Relaxed structures from a DFT study of the aqueous oxidation of the Ge-H bond of GeH2(SiH3)-H (a cluster model of SiGe) by HO2⁻; 3 further explicit waters, one-step oxidation

They can include metastable forms and fragments. Learned potentials proposed many of the starting structures.

The reactants' complex (1 Ge, 13 H, 5 O and 1 Si atoms, charge -1, singlet), relaxed in B3LYP-D4 in a continuum of water:
20
pbc="F F F"
Si 0.472 -0.346 -2.159
Ge 2.351 -0.981 -0.828
H 2.815 0.166 0.09
O 0.138 -0.031 1.989
O -1.283 -0.33 1.758
O 0.375 2.291 0.329
O -2.285 1.72 0.556
O -1.322 -2.554 0.424
H 0.143 -1.448 -3.102
H -0.726 -0.058 -1.336
H 0.806 0.861 -2.96
H 3.532 -1.351 -1.754
H 2.034 -2.21 0.044
H -1.294 -1.684 0.956
H -0.614 2.268 0.347
H 0.31 0.738 1.4
H -1.933 0.901 1.065
H -2.763 2.247 1.213
H 0.618 3.054 0.875
H -1.374 -3.252 1.092

The products' complex (1 Ge, 13 H, 5 O and 1 Si atoms, charge -1, singlet), relaxed in B3LYP-D4 in a continuum of water:
20
pbc="F F F"
Si -2.533 -0.114 -0.798
Ge -1.106 1.373 0.433
H 0.479 -0.778 1.224
O 0.52 0.655 0.556
O 0.424 -1.729 1.589
O 0.591 -2.704 -1.034
O 2.367 2.043 1.766
O 1.419 -0.124 -1.758
H -3.914 0.431 -0.916
H -2.005 -0.33 -2.172
H -2.617 -1.436 -0.122
H -1.013 2.753 -0.277
H -1.676 1.622 1.857
H 1.242 -1.858 2.091
H 0.881 -1.845 -1.418
H 0.518 -2.493 -0.076
H 1.641 1.522 1.284
H 2.856 2.493 1.063
H 1.066 0.224 -0.866
H 0.86 0.295 -2.428
